Relaxed structures: Im-3m Na(110) on P42/mnm NiF2(110)

3 cells of Na(110) on 2 of NiF2(110), with [1-10] along [001]; the film is strained by +4.1% and +3.4% in the plane and −2.9% along its normal. The learned potential PET-MAD placed the film on the substrate, for up to three pairs of terminations. DFT then relaxed up to 6 Å on each side of the interface, with the rest of the substrate held and the rest of the film rigid, and the same atoms of each slab alone.

The interface (48 F, 12 Na and 24 Ni atoms), relaxed in r2SCAN+rVV10:
84
Lattice="-6.1155 0 0 -3.0578 -6.5315 0 0 0 43.2" pbc="T T F"
F -6.116 -6.531 7.018
F -3.058 -6.531 7.018
F -7.645 -4.495 8.203
F -4.587 -4.495 8.203
F -4.587 -2.037 8.199
F -1.529 -2.037 8.199
Ni -4.587 -0.001 8.157
Ni -1.529 -0.001 8.157
Ni -6.116 -3.265 8.409
Ni -3.058 -3.265 8.409
F -6.115 -0.001 9.56
F -3.057 -0.001 9.56
F -6.116 -3.264 10.315
F -3.058 -3.264 10.315
Ni -6.115 -0.002 11.531
Ni -3.057 -0.002 11.531
F -7.644 -5.239 11.56
F -4.586 -5.239 11.56
Ni -4.587 -3.267 11.606
Ni -1.529 -3.267 11.606
F -4.586 -1.296 11.567
F -1.528 -1.296 11.567
F -6.115 -3.266 12.85
F -3.058 -3.266 12.85
F -3.058 0 13.539
F 0 0 13.539
F -7.644 -4.554 14.827
F -4.587 -4.554 14.827
Ni -6.115 -3.266 14.827
Ni -3.058 -3.266 14.827
F -4.587 -1.977 14.827
F -1.529 -1.977 14.827
Ni -4.587 0 14.827
Ni -1.529 0 14.827
F -3.058 0 16.116
F 0 0 16.116
F -6.115 -3.266 16.805
F -3.058 -3.266 16.805
F -7.644 -5.243 18.093
F -4.587 -5.243 18.093
Ni -4.587 -3.266 18.093
Ni -1.529 -3.266 18.093
F -4.587 -1.288 18.093
F -1.529 -1.288 18.093
Ni -3.058 0 18.093
Ni 0 0 18.093
F -6.115 -3.266 19.381
F -3.058 -3.266 19.381
F -3.058 0 20.07
F 0 0 20.07
Ni -7.644 -6.53 21.376
Ni -4.587 -6.531 21.377
F -7.645 -4.543 21.38
F -4.586 -4.544 21.388
Ni -6.115 -3.265 21.361
Ni -3.058 -3.264 21.361
F -4.587 -1.986 21.379
F -1.528 -1.986 21.382
F -3.058 0 22.653
F 0 0 22.653
F -6.115 -3.262 23.376
F -3.057 -3.26 23.376
Ni -4.586 -3.318 24.64
Ni -1.528 -3.203 24.64
Ni -9.146 -6.526 24.759
Ni -6.144 -6.526 24.764
F -7.645 -5.197 24.809
F -4.588 -1.324 24.812
F -4.586 -5.267 24.853
F -1.528 -1.254 24.86
F -6.115 -3.261 26.012
F -3.057 -3.259 26.012
Na -7.645 -4.608 27.081
Na -4.587 -1.916 27.082
Na -1.529 -0.003 27.208
Na -7.653 -6.53 30.292
Na -4.596 -4.343 30.359
Na -1.537 -2.186 30.36
Na -4.606 -6.531 33.329
Na -7.664 -4.354 33.329
Na -4.606 -2.176 33.329
Na -7.664 -6.527 36.199
Na -4.606 -4.35 36.199
Na -1.548 -2.172 36.199

The slab of P42/mnm NiF2(110) alone (48 F and 24 Ni atoms), relaxed in r2SCAN+rVV10:
72
Lattice="-6.1155 0 0 -3.0578 -6.5315 0 0 0 32" pbc="T T F"
F -6.116 -6.531 6.557
F -3.058 -6.531 6.557
F -7.645 -4.495 7.742
F -4.587 -4.495 7.742
F -4.587 -2.037 7.738
F -1.529 -2.037 7.738
Ni -4.587 -0.001 7.696
Ni -1.529 -0.001 7.696
Ni -6.116 -3.265 7.948
Ni -3.058 -3.265 7.948
F -6.115 -0.001 9.099
F -3.057 -0.001 9.099
F -6.116 -3.264 9.854
F -3.058 -3.264 9.854
F -7.644 -5.239 11.1
F -4.586 -5.239 11.1
Ni -4.587 -3.267 11.145
Ni -1.529 -3.267 11.145
F -4.586 -1.296 11.106
F -1.528 -1.296 11.106
Ni -6.115 -0.002 11.07
Ni -3.057 -0.002 11.07
F -6.115 -3.266 12.389
F -3.058 -3.266 12.389
F -3.058 0 13.078
F 0 0 13.078
F -7.644 -4.554 14.366
F -4.587 -4.554 14.366
Ni -6.115 -3.266 14.366
Ni -3.058 -3.266 14.366
F -4.587 -1.977 14.366
F -1.529 -1.977 14.366
Ni -4.587 0 14.366
Ni -1.529 0 14.366
F -3.058 0 15.655
F 0 0 15.655
F -6.115 -3.266 16.344
F -3.058 -3.266 16.344
F -7.644 -5.243 17.632
F -4.587 -5.243 17.632
Ni -4.587 -3.266 17.632
Ni -1.529 -3.266 17.632
F -4.587 -1.288 17.632
F -1.529 -1.288 17.632
Ni -3.058 0 17.632
Ni 0 0 17.632
F -6.115 -3.266 18.92
F -3.058 -3.266 18.92
F -3.058 0 19.609
F 0 0 19.609
F -7.645 -4.561 20.901
F -4.587 -4.56 20.9
Ni -6.116 -3.266 20.923
Ni -3.058 -3.265 20.923
F -4.587 -1.971 20.896
F -1.529 -1.97 20.897
Ni -4.587 0 20.879
Ni -1.529 0.001 20.879
F -3.058 -0.003 22.177
F 0 -0.002 22.177
F -6.116 -3.263 22.892
F -3.058 -3.264 22.891
Ni -3.058 -0.002 24.113
Ni 0 -0.002 24.113
F -7.645 -5.299 24.244
F -4.587 -5.299 24.246
Ni -4.587 -3.268 24.263
Ni -1.53 -3.268 24.262
F -4.587 -1.236 24.253
F -1.529 -1.236 24.253
F -6.116 -3.273 25.445
F -3.058 -3.273 25.445

The strained slab of Im-3m Na(110) alone (12 Na atoms), relaxed in r2SCAN+rVV10:
12
Lattice="-6.1155 0 0 -3.0578 -6.5315 0 0 0 21.6" pbc="T T F"
Na -7.641 -4.358 6.518
Na -4.587 -2.179 6.52
Na -1.523 -0.005 6.518
Na -7.671 -6.528 9.338
Na -4.614 -4.357 9.336
Na -1.55 -2.177 9.34
Na -7.67 -4.355 12.213
Na -4.612 -2.178 12.213
Na -1.554 -0.001 12.213
Na -7.669 -6.528 15.082
Na -4.612 -4.351 15.082
Na -1.554 -2.174 15.082
